Relaxed point defects in Mg2Sn3S2Se6 (P213)

Each is one defect in a periodic cell, named by the atoms that it adds and removes. Nearby atoms may have rearranged, and its site needn't be the most stable one. Unless it was free, the lattice is the bulk crystal's, which may come from another functional.

One interstitial Cu atom (CuMg8S8Se24Sn12), relaxed in r2SCAN+rVV10 with the lattice free:
53
Lattice="10.9331 -0.0002 -0.0002 -0.0002 10.9331 -0.0002 -0.0002 -0.0001 10.9331" pbc="T T T"
Mg 5.355 5.607 0.109
Sn 6.78 1.333 1.285
Mg 9.572 4.185 1.306
Sn 1.263 6.806 1.329
Sn 4.129 9.639 1.313
S 6.731 9.668 1.317
Se 4.099 1.4 1.391
Se 9.477 1.46 1.437
Se 1.369 4.125 1.396
Se 9.557 6.898 1.352
Se 6.873 4.049 1.463
S 3.935 6.982 1.522
Se 1.415 9.504 1.455
Cu 2.861 2.887 2.882
S 6.956 1.527 3.957
Se 9.504 4.029 4.033
Se 6.787 6.841 4.049
Se 1.441 6.899 4.044
Se 4.011 9.53 4.025
Se 1.374 1.396 4.12
Se 9.508 9.614 4.107
Sn 9.613 1.318 4.151
S 4.15 4.177 4.172
Sn 6.804 4.202 4.173
Sn 4.151 6.831 4.198
Mg 1.285 9.598 4.18
Mg 5.58 0.113 5.377
Mg 0.087 5.381 5.602
Sn 1.307 1.289 6.801
S 9.642 1.322 6.753
Se 6.815 4.054 6.809
Sn 4.176 4.177 6.826
Se 4.028 6.814 6.837
Mg 6.756 6.782 6.778
Sn 9.623 9.64 6.754
Se 4.022 1.467 6.895
Se 9.484 6.921 6.935
Se 6.913 9.51 6.916
Se 1.331 9.583 6.893
S 1.5 3.961 6.977
S 9.409 9.435 9.431
Se 1.433 1.441 9.499
Se 4.003 4.038 9.525
Se 9.588 4.112 9.529
Se 6.894 6.939 9.506
Mg 4.159 1.311 9.594
Se 6.871 1.357 9.579
Sn 1.292 4.156 9.635
Sn 9.614 6.759 9.644
Se 4.085 9.534 9.609
Sn 6.733 9.649 9.636
S 1.295 6.757 9.663
Mg 10.808 10.834 10.83
